Relaxed crystal structures

TlSnCl3 (Pnma), relaxed in r2SCAN+rVV10:
{"group": "Pnma", "cell": {"a": 8.478, "b": 4.162, "c": 15.866}, "sites": [["Tl", "4c", 0.0849, 0.25, 0.1557], ["Sn", "4c", 0.3783, 0.25, 0.9315], ["Cl", "4c", 0.2005, 0.25, 0.8056], ["Cl", "4c", 0.3181, 0.25, 0.4982], ["Cl", "4c", 0.469, 0.25, 0.1529]]}

TlSrCl3 (Pnma), relaxed in r2SCAN+rVV10:
{"group": "Pnma", "cell": {"a": 7.745, "b": 4.517, "c": 16.46}, "sites": [["Tl", "4c", 0.1235, 0.25, 0.2052], ["Sr", "4c", 0.2626, 0.25, 0.9567], ["Cl", "4c", 0.1727, 0.25, 0.7875], ["Cl", "4c", 0.3684, 0.25, 0.5515], ["Cl", "4c", 0.5147, 0.25, 0.0946]]}
